Relaxed structures from a DFT study of interstitial H in amorphous InGaZnO4 (cooled at 3 K/ps)

They can include metastable forms and reference structures, such as a clean host or a free molecule. Learned potentials proposed many of the starting structures, and made any amorphous part.

A periodic cell (Ga24HIn24O96Zn24, charge +1), relaxed in HSE06:
169
Lattice="12.7568 0 0 0 12.7568 0 0 0 12.7568" pbc="T T T"
Zn 2.601 10.698 0.087
O 9.575 1.11 0.226
O 12.393 8.271 0.176
O 4.823 10.375 0.309
O 4.892 3.955 0.405
O 2.522 8.654 0.432
Ga 8.632 8.986 0.522
O 9.86 10.488 0.471
O 1.652 5.41 0.632
O 5.232 7.399 0.581
O 9.608 7.421 0.716
O 5.148 0.763 0.753
Zn 12.536 4.734 0.922
Ga 4.248 8.797 1.092
Zn 5.254 5.65 1.242
In 11.885 10.152 1.181
In 6.202 11.696 1.238
O 11.747 3 1.328
Ga 8.408 4.357 1.37
O 2.548 2.355 1.481
Zn 5.733 2.537 1.45
In 1.155 7.414 1.483
Zn 12.509 1.012 1.643
O 7.154 5.604 1.792
O 2.431 11.8 1.77
Zn 8.894 1.25 2.016
O 7.607 2.773 1.984
Zn 2.561 4.283 2.014
O 7.717 9.683 1.958
O 12.228 6.157 2.23
O 11.453 12.056 2.236
O 7.859 12.416 2.408
In 3.579 0.749 2.515
O 9.712 4.83 2.593
O 0.532 9.274 2.598
In 10.313 6.906 2.694
In 9.36 10.98 2.671
O 10.613 9.197 2.82
O 4.155 5.273 2.904
O 3.839 9.031 2.938
O 5.074 12.045 3.056
O 4.917 2.313 3.216
In 11.097 3.284 3.306
O 2.042 6.858 3.29
In 1.962 10.573 3.341
O 12.576 1.421 3.548
Zn 6.992 8.831 3.508
O 1.366 3.899 3.563
Ga 7.018 6.02 3.56
Ga 3.848 7.187 3.672
O 5.768 7.347 3.682
O 9.587 1.951 3.775
O 8.452 7.232 3.948
Zn 7.729 2.79 4.006
Ga 4.727 3.902 4.03
Ga 12.025 9.275 4.061
Zn 4.743 10.41 4.132
Zn 6.719 12.408 4.084
Ga 11.726 12.484 4.139
In 0.54 5.719 4.262
O 6.567 4.381 4.386
O 2.574 0.944 4.457
Ga 1.279 2.298 4.456
O 12.002 7.392 4.549
O 0.114 11.006 4.52
O 9.924 11.754 4.526
O 6.635 10.435 4.59
O 11.679 4.454 4.861
O 7.368 1.179 5.071
O 3.059 10.657 5.117
O 3.646 3.982 5.505
O 3.67 7.197 5.517
O 11.13 9.444 5.735
O 11.429 0.616 5.818
In 9.367 0.795 5.751
Ga 8.351 7.446 5.839
Zn 10.317 4.719 6.104
In 2.982 12.527 6.219
O 0.886 2.535 6.268
O 8.72 3.574 6.307
Ga 3.139 5.613 6.266
O 6.992 6.363 6.337
Ga 11.421 7.714 6.266
Zn 9.647 10.593 6.332
Zn 6.918 4.46 6.414
O 9.89 6.619 6.367
O 1.305 5.705 6.468
O 8.282 9.125 6.521
O 5.164 12.294 6.484
Zn 6.252 1.169 6.614
O 1.008 8.861 6.665
In 3.071 9.148 6.786
O 5.129 9.091 6.826
In 6.621 10.473 6.755
In 12.696 10.598 6.845
Zn 5.386 7.239 6.865
O 8.265 11.986 6.853
Ga 12.724 1.102 7.011
O 1.033 12.353 6.97
Zn 3.85 2.839 7.092
O 5.855 3.033 7.201
Zn 0.801 4.056 7.529
O 4.442 5.659 7.594
O 10.926 11.129 7.804
O 3.401 1.123 7.955
O 9.803 1.467 7.97
O 11.709 7.489 8.023
Ga 9.246 3.218 8.067
H 8.351 8.367 8.06
O 3.169 10.996 8.089
O 10.576 4.493 8.183
In 0.919 7.13 8.295
O 2.617 3.706 8.416
O 2.862 7.784 8.388
Zn 10.017 6.586 8.492
O 6.516 0.971 8.645
O 12.597 1.698 8.735
In 4.825 12.306 8.655
O 8.528 7.8 8.836
O 6.542 10.966 8.905
In 8.187 12.395 8.892
Ga 6.369 2.755 9.052
Ga 3.826 4.96 9.139
O 0.321 5.094 9.176
O 7.971 3.627 9.317
O 0.266 10.319 9.31
Ga 1.969 11.11 9.447
Ga 10.898 1.316 9.589
In 2.052 1.942 9.564
Ga 11.125 10.701 9.566
O 5.025 3.752 9.802
Ga 11.459 4.592 9.985
O 9.262 10.908 10.032
Zn 8.946 8.995 10.237
O 1.595 12.718 10.226
O 9.047 0.844 10.374
O 10.044 5.93 10.371
In 3.282 8.03 10.413
O 1.167 7.387 10.501
O 10.928 2.906 10.583
O 3.403 5.861 10.648
O 5.221 8.563 10.57
O 11.001 9.001 10.645
O 11.4 12.434 10.587
O 4.803 12.158 10.713
Zn 8.425 4.959 10.801
O 2.477 10.012 10.877
In 5.999 10.405 11.044
O 1.351 3.247 11.174
In 1.42 5.333 11.222
In 0.422 9.179 11.163
O 3.406 1.754 11.308
O 6.355 2.237 11.324
O 6.698 5.501 11.377
Ga 5.602 4.039 11.523
Ga 0.269 12.509 11.47
Ga 4.983 0.936 11.683
Zn 8.244 2.064 11.68
Zn 6.269 7.347 11.662
O 7.705 8.79 11.723
O 12.067 5.31 11.81
In 10.956 7.12 11.887
In 9.313 12.057 11.88
O 7.254 11.689 12.172
O 8.921 3.845 12.428
O 0.378 10.924 12.418
Ga 2.062 2.187 12.507
Zn 10.691 2.761 12.495
O 0.566 1.033 12.699

A periodic cell (Ga24HIn24O96Zn24, charge -1), relaxed in r2SCAN:
169
Lattice="12.7568 0 0 0 12.7568 0 0 0 12.7568" pbc="T T T"
Zn 2.566 10.667 0.084
O 9.629 1.142 0.231
O 12.388 8.274 0.184
O 4.866 3.973 0.365
O 2.525 8.619 0.4
Ga 8.575 9.025 0.429
O 4.803 10.368 0.35
O 9.857 10.482 0.424
O 5.222 7.384 0.506
O 1.66 5.421 0.624
O 9.535 7.447 0.679
O 5.146 0.761 0.768
Zn 12.563 4.728 0.941
Ga 4.244 8.76 1.098
Zn 5.247 5.657 1.224
In 11.881 10.159 1.192
O 11.737 3.015 1.31
Ga 8.397 4.367 1.314
In 6.222 11.674 1.298
Zn 5.731 2.567 1.402
O 2.527 2.397 1.464
In 1.161 7.435 1.515
Zn 12.391 1.036 1.599
O 2.427 11.813 1.685
O 7.115 5.564 1.772
O 7.604 2.763 1.913
O 7.679 9.693 1.925
Zn 8.923 1.262 1.999
Zn 2.561 4.312 2.02
O 12.204 6.184 2.198
O 11.427 12.08 2.207
In 3.579 0.775 2.445
O 7.864 12.456 2.424
O 9.714 4.811 2.521
O 0.586 9.33 2.621
In 10.272 6.924 2.705
In 9.326 10.964 2.656
O 10.648 9.247 2.802
O 4.156 5.296 2.868
O 3.848 8.986 2.917
O 5.046 12.065 3.07
O 4.915 2.363 3.17
In 11.059 3.318 3.311
O 2.045 6.828 3.309
In 1.902 10.799 3.392
O 12.447 1.466 3.516
O 1.291 3.887 3.508
Ga 7.11 6.071 3.549
Ga 3.887 7.179 3.673
O 5.808 7.352 3.748
Zn 7.253 8.787 3.717
O 9.531 1.975 3.768
O 8.511 7.253 3.773
Zn 7.663 2.789 3.94
Ga 4.761 3.947 4.018
Zn 4.763 10.34 4.042
Ga 12.056 9.287 4.063
Zn 6.704 12.424 4.09
Ga 11.659 12.522 4.133
O 2.352 0.771 4.242
In 0.506 5.721 4.269
Ga 1.218 2.262 4.368
O 6.602 4.417 4.392
O 11.955 7.397 4.518
O 6.638 10.462 4.514
O 0.072 11.071 4.521
O 9.888 11.796 4.503
O 11.631 4.49 4.883
O 7.289 1.213 5.053
O 3.121 10.727 5.091
O 3.605 4.04 5.426
O 3.653 7.216 5.516
In 9.308 0.877 5.744
O 11.148 9.47 5.721
O 11.396 0.638 5.831
H 4.286 1.53 5.753
O 0.922 2.5 6.21
Zn 10.316 4.765 6.209
Ga 3.099 5.616 6.237
Ga 11.202 7.688 6.179
In 3.066 12.641 6.166
O 8.763 3.465 6.314
O 9.764 6.6 6.345
O 8.28 9.199 6.323
Zn 9.66 10.63 6.283
Zn 6.999 4.443 6.416
O 1.26 5.697 6.444
Zn 5.999 1.229 6.48
O 6.971 6.327 6.543
O 1.088 8.892 6.572
O 5.24 12.143 6.581
In 6.654 10.486 6.693
Zn 5.32 7.203 6.811
O 5.184 9.069 6.841
In 3.129 9.214 6.766
O 8.283 12.007 6.814
In 12.722 10.578 6.869
O 1.094 12.348 6.929
Ga 12.749 1.074 6.98
Zn 3.828 2.735 6.955
Ga 8.281 7.496 6.96
O 5.875 3.093 7.214
Zn 0.753 4.021 7.5
O 4.365 5.657 7.584
O 10.927 11.11 7.804
O 11.747 7.602 7.909
O 9.778 1.352 8.019
O 3.418 1.037 8.105
Ga 9.291 3.14 8.078
O 10.776 4.205 8.104
O 3.208 10.949 8.134
In 0.946 7.16 8.186
O 2.607 3.633 8.318
O 2.877 7.823 8.361
O 6.51 0.946 8.627
O 12.627 1.649 8.717
In 4.863 12.253 8.687
O 8.463 7.796 8.784
In 8.253 12.476 8.844
Ga 6.384 2.744 9.001
O 6.706 10.834 9.008
Ga 3.792 4.871 9.093
O 0.353 5.126 9.136
Zn 10.314 7.537 9.136
O 8.01 3.594 9.315
O 0.279 10.31 9.278
Ga 1.985 11.098 9.455
Ga 10.942 1.298 9.6
In 2.081 1.896 9.554
Ga 11.094 10.633 9.562
Zn 8.053 9.383 9.698
O 5.023 3.704 9.784
Ga 11.455 4.596 9.861
O 9.264 10.895 10.015
O 10.106 5.944 10.302
O 1.603 12.685 10.271
O 9.051 0.867 10.417
In 3.282 7.982 10.395
O 1.18 7.363 10.461
O 5.214 8.562 10.516
O 11.088 8.854 10.507
O 10.965 2.908 10.56
O 3.41 5.797 10.615
O 11.392 12.401 10.587
Zn 8.448 5.017 10.693
O 4.789 12.152 10.743
O 2.489 9.996 10.894
O 1.34 3.229 11.132
In 0.434 9.144 11.147
In 1.405 5.323 11.198
In 5.891 10.408 11.193
O 3.413 1.753 11.336
O 6.715 5.507 11.306
O 6.37 2.245 11.361
Ga 5.602 4.051 11.49
Ga 0.256 12.493 11.483
Zn 6.278 7.341 11.605
O 7.612 8.866 11.632
Ga 5 0.948 11.697
Zn 8.264 2.106 11.689
O 12.066 5.269 11.819
In 9.304 12.069 11.876
In 10.949 7.055 11.975
O 7.236 11.731 12.212
O 8.935 3.899 12.361
O 0.36 10.898 12.407
Ga 2.038 2.198 12.496
Zn 10.715 2.831 12.456
O 0.537 1.04 12.696

A periodic cell (Ga24HIn24O96Zn24, charge -1), relaxed in HSE06:
169
Lattice="12.7568 0 0 0 12.7568 0 0 0 12.7568" pbc="T T T"
Zn 2.55 10.653 0.12
O 9.625 1.131 0.226
O 12.406 8.285 0.194
O 4.896 3.978 0.344
O 2.528 8.632 0.434
Ga 8.588 9.031 0.425
O 4.822 10.364 0.36
O 9.867 10.487 0.421
O 5.218 7.372 0.491
O 1.649 5.441 0.631
O 9.559 7.458 0.654
O 5.15 0.768 0.757
Zn 12.55 4.756 0.947
Ga 4.26 8.752 1.091
Zn 5.255 5.654 1.223
In 11.89 10.161 1.197
O 11.726 3.032 1.313
Ga 8.397 4.349 1.304
In 6.214 11.695 1.287
Zn 5.726 2.572 1.4
O 2.543 2.407 1.453
In 1.169 7.462 1.542
Zn 12.366 1.048 1.591
O 2.437 11.836 1.698
O 7.123 5.547 1.765
O 7.603 2.756 1.917
O 7.718 9.669 1.94
Zn 8.907 1.248 1.995
Zn 2.546 4.326 2.025
O 12.198 6.213 2.207
O 11.419 12.08 2.208
In 3.587 0.793 2.441
O 7.867 12.428 2.412
O 9.72 4.81 2.49
O 0.606 9.389 2.643
In 9.335 10.949 2.648
In 10.265 6.925 2.671
O 10.666 9.246 2.794
O 4.164 5.295 2.865
O 3.922 8.933 2.907
O 5.052 12.08 3.052
O 4.909 2.373 3.168
In 11.037 3.321 3.306
O 2.05 6.809 3.308
In 1.826 10.958 3.434
O 12.422 1.473 3.512
O 1.292 3.885 3.519
Ga 7.134 6.052 3.536
Ga 3.904 7.169 3.675
Zn 7.236 8.767 3.714
O 9.531 1.968 3.765
O 8.53 7.232 3.756
O 5.835 7.31 3.783
Zn 7.663 2.773 3.946
Ga 4.77 3.955 4.017
Zn 4.726 10.355 4.007
Ga 12.065 9.288 4.062
Zn 6.718 12.392 4.082
Ga 11.616 12.541 4.13
O 2.314 0.739 4.205
In 0.502 5.72 4.264
Ga 1.198 2.251 4.355
O 6.614 4.41 4.393
O 11.997 7.411 4.535
O 6.603 10.445 4.519
O 0.026 11.102 4.537
O 9.862 11.797 4.494
O 11.614 4.502 4.857
O 7.294 1.189 5.055
O 3.1 10.756 5.078
O 3.628 4.048 5.429
O 3.657 7.21 5.513
In 9.297 0.855 5.75
H 4.219 1.491 5.736
O 11.148 9.471 5.713
O 11.373 0.649 5.831
O 0.911 2.492 6.193
Zn 10.314 4.775 6.208
Ga 3.1 5.618 6.231
Ga 11.215 7.695 6.175
In 3.065 12.65 6.179
O 8.759 3.476 6.319
O 9.773 6.617 6.345
O 8.257 9.195 6.326
Zn 9.651 10.611 6.291
Zn 6.994 4.443 6.421
O 1.266 5.693 6.443
Zn 6.03 1.198 6.504
O 6.969 6.323 6.619
O 1.093 8.928 6.582
O 5.24 12.135 6.6
In 6.637 10.474 6.69
Zn 5.31 7.203 6.82
In 3.12 9.234 6.767
O 8.281 11.999 6.828
O 5.162 9.073 6.862
In 12.718 10.589 6.865
O 1.088 12.354 6.906
Ga 12.741 1.076 6.97
Zn 3.824 2.73 6.954
Ga 8.289 7.496 6.973
O 5.866 3.068 7.201
Zn 0.77 4.019 7.498
O 4.335 5.661 7.597
O 10.934 11.083 7.807
O 11.767 7.591 7.897
O 9.774 1.352 8.024
O 3.423 1.028 8.123
Ga 9.293 3.136 8.071
O 10.773 4.202 8.102
O 3.199 10.956 8.148
In 0.949 7.148 8.191
O 2.603 3.613 8.327
O 2.857 7.838 8.351
O 6.512 0.94 8.631
O 12.627 1.64 8.707
In 4.859 12.248 8.693
O 8.503 7.821 8.782
In 8.245 12.462 8.852
Ga 6.379 2.738 8.99
O 6.713 10.831 9.017
Ga 3.781 4.855 9.097
O 0.353 5.128 9.139
Zn 10.344 7.532 9.138
O 8.005 3.584 9.3
O 0.276 10.322 9.308
Ga 1.985 11.092 9.475
Ga 10.945 1.297 9.594
In 2.085 1.886 9.561
Ga 11.106 10.641 9.571
Zn 8.061 9.387 9.712
O 5.03 3.707 9.779
Ga 11.459 4.593 9.852
O 9.281 10.897 10.022
O 10.124 5.941 10.306
O 1.598 12.684 10.274
O 9.05 0.846 10.413
In 3.281 7.983 10.366
O 1.185 7.37 10.464
O 5.199 8.574 10.529
O 11.107 8.847 10.517
O 10.97 2.906 10.554
O 3.387 5.805 10.594
O 11.398 12.411 10.585
Zn 8.461 5.011 10.678
O 4.816 12.155 10.74
O 2.485 9.984 10.903
O 1.364 3.24 11.132
In 1.402 5.331 11.21
In 0.444 9.145 11.157
In 5.888 10.408 11.204
O 3.4 1.732 11.336
O 6.726 5.513 11.277
O 6.367 2.24 11.352
Ga 5.632 4.053 11.475
Ga 0.256 12.494 11.486
Zn 6.276 7.344 11.599
O 7.608 8.872 11.639
Ga 4.995 0.954 11.689
Zn 8.262 2.093 11.671
O 12.072 5.285 11.823
In 9.3 12.064 11.876
In 10.976 7.07 11.966
O 7.244 11.711 12.221
O 8.923 3.882 12.352
O 0.358 10.902 12.413
Ga 2.035 2.198 12.495
Zn 10.707 2.828 12.454
O 0.533 1.044 12.696

A periodic cell (Ga24HIn24O96Zn24, charge -1), relaxed in r2SCAN:
169
Lattice="12.7568 0 0 0 12.7568 0 0 0 12.7568" pbc="T T T"
O 12.411 8.245 0.135
O 9.608 1.131 0.227
O 2.521 8.763 0.34
O 4.942 10.309 0.335
O 4.917 3.924 0.368
Ga 8.58 9.012 0.448
O 9.868 10.469 0.429
O 5.129 7.338 0.495
O 1.694 5.454 0.6
O 9.541 7.429 0.668
O 5.217 0.78 0.751
Zn 12.56 4.783 0.894
Ga 4.228 8.777 1.072
Zn 5.258 5.617 1.221
In 11.898 10.111 1.159
O 11.844 3.08 1.289
Ga 8.441 4.359 1.32
In 6.26 11.696 1.268
Zn 5.805 2.539 1.421
O 2.56 2.391 1.462
In 1.195 7.449 1.452
Zn 0.341 0.575 1.803
O 7.134 5.557 1.755
Zn 8.97 1.259 2.018
O 7.66 2.766 1.964
Zn 2.554 4.305 2.001
O 7.713 9.68 1.955
O 12.238 6.212 2.19
O 11.526 11.982 2.256
O 1.955 12.286 2.344
O 7.892 12.452 2.419
O 9.748 4.777 2.543
In 3.584 0.842 2.608
O 0.558 9.259 2.605
In 9.366 10.957 2.637
In 10.276 6.882 2.687
O 10.64 9.195 2.786
O 4.175 5.264 2.884
O 3.789 9.035 2.899
O 5.024 12.061 3.021
O 4.999 2.342 3.197
In 11.201 3.238 3.246
O 2.081 6.846 3.257
In 1.928 10.579 3.42
Ga 7.101 6.089 3.523
O 12.646 1.395 3.575
O 1.371 3.899 3.562
Ga 3.907 7.166 3.65
O 5.807 7.395 3.697
O 9.634 1.95 3.77
O 8.521 7.231 3.775
Zn 7.329 8.813 3.802
Zn 7.801 2.859 3.987
Ga 4.802 3.927 4.024
Zn 4.78 10.348 4.009
Zn 6.687 12.465 4.047
Ga 12.015 9.246 4.06
Ga 11.74 12.463 4.141
In 0.527 5.725 4.227
O 6.623 4.437 4.399
Ga 1.304 2.322 4.514
O 11.986 7.371 4.529
O 6.622 10.512 4.503
O 9.923 11.755 4.498
O 0.084 10.959 4.598
O 2.744 1.143 4.658
O 11.665 4.453 4.837
O 7.351 1.223 5.013
O 3.149 10.669 5.109
O 3.656 3.952 5.458
O 3.675 7.164 5.496
In 9.364 0.823 5.696
O 11.092 9.397 5.726
O 11.432 0.567 5.833
Zn 10.332 4.71 6.143
Ga 3.116 5.565 6.225
Ga 11.201 7.617 6.173
O 8.21 9.15 6.153
Zn 9.611 10.575 6.233
O 0.833 2.531 6.302
O 8.744 3.462 6.282
O 9.756 6.541 6.319
In 3.005 12.516 6.252
Zn 6.966 4.422 6.437
O 1.285 5.673 6.425
O 5.229 12.263 6.511
Zn 6.292 1.158 6.592
O 6.953 6.306 6.554
O 1.089 8.874 6.62
In 3.131 9.159 6.738
In 6.635 10.489 6.665
Zn 5.311 7.187 6.846
O 5.185 9.06 6.842
O 8.25 11.999 6.782
Ga 8.281 7.478 6.883
In 12.64 10.529 6.857
Ga 12.719 1.058 7.029
Zn 3.856 2.798 7.039
O 1.036 12.3 7.027
O 5.87 2.988 7.196
Zn 0.685 4.04 7.528
O 4.412 5.573 7.55
O 10.83 11.063 7.793
O 11.756 7.533 7.891
O 3.455 1.099 7.971
O 9.788 1.335 7.987
Ga 9.301 3.128 8.04
O 3.227 11 8.041
O 10.794 4.18 8.084
In 0.964 7.137 8.162
O 2.943 7.717 8.289
O 2.585 3.662 8.361
O 6.577 0.912 8.629
O 8.496 7.847 8.686
In 4.895 12.269 8.655
O 12.607 1.66 8.751
In 8.325 12.431 8.828
O 6.723 10.821 8.942
Ga 6.407 2.701 9.064
Ga 3.803 4.888 9.098
O 0.337 5.121 9.142
Zn 10.316 7.502 9.103
O 0.233 10.297 9.201
O 8.015 3.605 9.263
Ga 1.917 11.122 9.306
In 2.057 1.925 9.541
Ga 10.929 1.301 9.624
Ga 11.083 10.626 9.558
Zn 8.076 9.35 9.706
O 5.04 3.717 9.758
Ga 11.44 4.586 9.874
O 9.26 10.873 10.041
O 1.588 12.693 10.169
O 10.078 5.93 10.282
In 3.318 7.962 10.32
O 9.073 0.862 10.4
O 1.215 7.354 10.404
O 5.245 8.557 10.502
O 11.086 8.826 10.472
O 10.959 2.905 10.592
O 3.437 5.799 10.622
O 11.408 12.395 10.569
Zn 8.449 4.971 10.717
O 2.477 9.935 10.657
O 4.846 12.147 10.695
In 0.445 9.126 11.092
O 1.342 3.224 11.155
In 1.414 5.317 11.175
In 5.957 10.402 11.166
O 3.432 1.782 11.279
O 6.386 2.224 11.26
O 6.711 5.5 11.301
Ga 5.61 4.033 11.479
Ga 0.302 12.485 11.469
Zn 6.262 7.328 11.636
O 7.634 8.829 11.634
Ga 4.98 0.929 11.697
Zn 8.282 2.094 11.703
O 12.082 5.311 11.773
In 10.932 7.066 11.938
In 9.352 12.068 11.879
O 7.285 11.721 12.186
O 0.269 10.859 12.314
O 8.948 3.872 12.366
Ga 2.056 2.153 12.491
Zn 10.819 2.711 12.507
Zn 2.757 10.73 12.467
O 0.525 1.037 12.696
H 2.821 12.237 12.74

A periodic cell (Ga24HIn24O96Zn24, charge -1), relaxed in HSE06:
169
Lattice="12.7568 0 0 0 12.7568 0 0 0 12.7568" pbc="T T T"
O 12.423 8.247 0.131
O 9.597 1.12 0.217
O 4.936 3.934 0.35
O 2.522 8.773 0.378
Ga 8.592 9.024 0.433
O 4.97 10.309 0.362
O 9.88 10.476 0.419
O 5.123 7.344 0.502
O 1.678 5.463 0.607
O 9.556 7.442 0.638
O 5.226 0.787 0.735
Zn 12.541 4.805 0.898
Ga 4.235 8.786 1.083
Zn 5.252 5.621 1.222
In 11.904 10.101 1.154
O 11.821 3.103 1.294
Ga 8.43 4.343 1.311
In 6.253 11.726 1.259
Zn 5.785 2.545 1.422
O 2.575 2.386 1.46
In 1.194 7.454 1.462
O 7.131 5.543 1.747
Zn 0.358 0.553 1.81
Zn 8.949 1.253 2.01
O 7.649 2.761 1.968
Zn 2.539 4.305 2.006
O 7.755 9.666 1.959
O 12.221 6.235 2.199
O 11.538 11.96 2.255
O 1.98 12.28 2.358
O 7.901 12.426 2.409
O 9.74 4.781 2.517
In 3.583 0.85 2.636
In 10.254 6.881 2.648
O 0.565 9.27 2.607
In 9.384 10.945 2.624
O 10.653 9.185 2.774
O 4.172 5.265 2.883
O 3.801 9.029 2.91
O 5.037 12.081 3.018
O 4.986 2.356 3.199
In 11.176 3.244 3.239
O 2.078 6.836 3.254
In 1.909 10.589 3.44
Ga 7.103 6.079 3.508
O 12.641 1.386 3.572
O 1.368 3.901 3.575
Ga 3.903 7.169 3.653
O 5.809 7.376 3.686
O 9.633 1.947 3.763
O 8.521 7.218 3.754
Zn 7.305 8.798 3.761
Zn 7.795 2.847 3.991
Ga 4.801 3.94 4.026
Zn 4.766 10.374 4.008
Zn 6.716 12.435 4.045
Ga 12.016 9.238 4.054
Ga 11.736 12.457 4.137
In 0.517 5.724 4.219
O 6.624 4.44 4.398
Ga 1.285 2.32 4.514
O 6.61 10.492 4.511
O 9.921 11.75 4.481
O 12.031 7.384 4.556
O 0.076 10.955 4.594
O 2.731 1.146 4.669
O 11.648 4.463 4.811
O 7.365 1.205 5.017
O 3.136 10.685 5.113
O 3.67 3.966 5.465
O 3.68 7.162 5.495
In 9.367 0.798 5.684
O 11.098 9.398 5.719
O 11.422 0.563 5.826
Zn 10.331 4.723 6.144
Ga 3.115 5.572 6.223
Ga 11.21 7.625 6.173
O 8.207 9.156 6.189
Zn 9.613 10.564 6.24
O 0.806 2.534 6.295
O 8.743 3.48 6.285
O 9.762 6.559 6.315
In 2.999 12.524 6.263
Zn 6.97 4.431 6.438
O 1.29 5.675 6.432
O 5.227 12.255 6.522
Zn 6.302 1.146 6.595
O 6.95 6.314 6.605
O 1.102 8.901 6.646
In 6.632 10.481 6.668
In 3.132 9.181 6.753
O 8.255 11.998 6.787
Zn 5.3 7.189 6.865
Ga 8.287 7.48 6.901
O 5.173 9.068 6.853
In 12.645 10.536 6.85
Ga 12.709 1.058 7.022
Zn 3.861 2.805 7.047
O 1.028 12.306 6.998
O 5.873 2.982 7.193
Zn 0.701 4.042 7.531
O 4.381 5.581 7.567
O 10.849 11.047 7.789
O 11.772 7.521 7.884
O 3.457 1.093 7.97
O 9.79 1.337 7.987
Ga 9.303 3.124 8.032
O 10.79 4.178 8.083
O 3.218 11.012 8.054
In 0.97 7.136 8.162
O 2.933 7.732 8.288
O 2.585 3.641 8.375
O 6.576 0.911 8.628
O 12.608 1.645 8.746
O 8.522 7.858 8.694
In 4.898 12.266 8.652
In 8.316 12.427 8.826
O 6.727 10.823 8.94
Ga 6.406 2.701 9.053
Ga 3.793 4.874 9.108
O 0.337 5.117 9.15
Zn 10.336 7.498 9.104
O 0.233 10.311 9.22
O 8.017 3.593 9.257
Ga 1.921 11.117 9.328
In 2.057 1.916 9.549
Ga 10.93 1.3 9.619
Ga 11.091 10.639 9.558
Zn 8.075 9.357 9.709
O 5.05 3.723 9.756
Ga 11.441 4.58 9.867
O 9.271 10.881 10.033
O 1.581 12.693 10.171
O 10.094 5.928 10.286
In 3.312 7.96 10.304
O 9.074 0.845 10.389
O 1.213 7.358 10.4
O 5.221 8.572 10.524
O 11.095 8.826 10.474
O 10.963 2.9 10.59
O 3.409 5.806 10.609
O 11.411 12.401 10.571
Zn 8.455 4.973 10.705
O 2.466 9.919 10.666
O 4.871 12.151 10.684
In 0.44 9.123 11.084
O 6.384 2.223 11.249
O 1.365 3.226 11.162
In 1.406 5.317 11.182
In 5.945 10.404 11.186
O 3.425 1.763 11.274
O 6.716 5.511 11.281
Ga 5.638 4.035 11.469
Ga 0.3 12.483 11.473
Zn 6.253 7.337 11.643
O 7.625 8.843 11.636
Ga 4.979 0.931 11.687
Zn 8.283 2.087 11.678
O 12.085 5.323 11.774
In 10.95 7.074 11.927
In 9.343 12.064 11.871
O 7.29 11.705 12.193
O 0.271 10.853 12.312
O 8.929 3.86 12.359
Ga 2.062 2.142 12.494
Zn 10.809 2.701 12.509
Zn 2.712 10.713 12.493
O 0.534 1.029 12.702
H 2.824 12.235 12.72
